Relaxed crystal structures

Li4Cr3Ti3V2O16 (Cm), relaxed in r2SCAN:
{"group": "Cm", "cell": {"a": 10.073, "b": 5.825, "c": 9.428, "beta": 90.5}, "sites": [["Li", "2a", 0, 0, 0], ["Li", "2a", 0.0073, 0, 0.5065], ["Li", "2a", 0.3324, 0, 0.6048], ["Li", "2a", 0.6689, 0, 0.1005], ["Cr", "2a", 0.1747, 0, 0.2847], ["Cr", "4b", 0.0816, 0.2628, 0.7863], ["Ti", "2a", 0.8274, 0, 0.7794], ["Ti", "4b", 0.4189, 0.2478, 0.2826], ["V", "2a", 0.3255, 0, 0.0039], ["V", "2a", 0.663, 0, 0.5123], ["O", "2a", 0.1729, 0, 0.906], ["O", "2a", 0.3418, 0, 0.3944], ["O", "2a", 0.4827, 0, 0.1579], ["O", "2a", 0.5149, 0, 0.6616], ["O", "2a", 0.6712, 0, 0.8972], ["O", "2a", 0.8401, 0, 0.3929], ["O", "2a", 0.999, 0, 0.6927], ["O", "2a", 1.0042, 0, 0.1851], ["O", "4b", 0.0841, 0.2462, 0.3982], ["O", "4b", 0.2399, 0.2803, 0.6593], ["O", "4b", 0.2646, 0.2205, 0.1565], ["O", "4b", 0.4166, 0.2483, 0.9029]]}

Sr3MnTi2O9 (P-3m1), relaxed in r2SCAN:
{"group": "P-3m1", "cell": {"a": 5.467, "c": 6.697}, "sites": [["Sr", "1a", 0, 0, 0], ["Sr", "2d", "1/3", "2/3", 0.3355], ["Mn", "1b", 0, 0, 0.5], ["Ti", "2d", "1/3", "2/3", 0.8298], ["O", "3e", 0.5, 0, 0], ["O", "6i", 0.1638, 0.8362, 0.6632]]}

LiCrTiO4 (Imma), relaxed in r2SCAN:
{"group": "Imma", "cell": {"a": 5.912, "b": 5.841, "c": 8.27}, "sites": [["Li", "4e", 0, 0.25, 0.6216], ["Cr", "4a", 0, 0, 0], ["Ti", "4c", 0.25, 0.25, 0.25], ["O", "8h", 0, 0.0259, 0.241], ["O", "8i", 0.2267, 0.25, 0.015]]}

Li4Cr3Ti3V2O16 (P1), relaxed in r2SCAN:
{"group": "P1", "cell": {"a": 5.914, "b": 5.859, "c": 8.207, "alpha": 90.16, "beta": 90.48, "gamma": 90.04}, "sites": [["Li", "1a", 0, 0.25, 0.622], ["Li", "1a", -0.0049, 0.7445, 0.3797], ["Li", "1a", 0.5014, 0.7508, 0.1249], ["Li", "1a", 0.5025, 0.252, 0.8783], ["V", "1a", 0.0059, -0.0003, 0.0134], ["Cr", "1a", 0.0005, 0.5004, 0.0021], ["Cr", "1a", 0.4965, 0.5004, 0.5002], ["Cr", "1a", 0.4961, 0.0012, 0.4984], ["V", "1a", 0.2463, 0.2425, 0.2474], ["Ti", "1a", 0.74, 0.2618, 0.252], ["Ti", "1a", 0.7469, 0.7592, 0.7527], ["Ti", "1a", 0.2474, 0.745, 0.7494], ["O", "1a", -0.0071, 0.0168, 0.2414], ["O", "1a", -0.0031, 0.471, 0.2423], ["O", "1a", -0.001, 0.5286, 0.759], ["O", "1a", -0.0011, 0.9763, 0.7659], ["O", "1a", 0.4972, 0.5284, 0.7435], ["O", "1a", 0.4978, 0.9756, 0.7425], ["O", "1a", 0.5004, 0.025, 0.2572], ["O", "1a", 0.501, 0.4772, 0.2594], ["O", "1a", 0.2314, 0.2535, 0.0161], ["O", "1a", 0.7785, 0.2469, 0.0131], ["O", "1a", 0.7739, 0.7477, 0.9884], ["O", "1a", 0.2268, 0.7528, 0.9891], ["O", "1a", 0.723, 0.7512, 0.5165], ["O", "1a", 0.2695, 0.7512, 0.5152], ["O", "1a", 0.2709, 0.251, 0.4824], ["O", "1a", 0.7235, 0.2505, 0.4875]]}

LiCrTiO4 (P4322), relaxed in r2SCAN:
{"group": "P4_322", "cell": {"a": 5.869, "c": 8.288}, "sites": [["Li", "4c", 0.2497, 0.2497, 0.625], ["Ti", "4a", 0, 0.2608, 0], ["Cr", "4b", 0.5, 0.2518, 0], ["O", "8d", 0.9754, 0.2474, 0.7635], ["O", "8d", 0.5239, 0.2473, 0.7607]]}

Sr3MnTi2O9 (P4/mmm), relaxed in r2SCAN:
{"group": "P4/mmm", "cell": {"a": 3.873, "c": 11.594}, "sites": [["Mn", "1a", 0, 0, 0], ["Ti", "2g", 0, 0, 0.3311], ["Sr", "2h", 0.5, 0.5, 0.1615], ["Sr", "1d", 0.5, 0.5, 0.5], ["O", "2f", 0, 0.5, 0], ["O", "2g", 0, 0, 0.1616], ["O", "4i", 0, 0.5, 0.3316], ["O", "1b", 0, 0, 0.5]]}
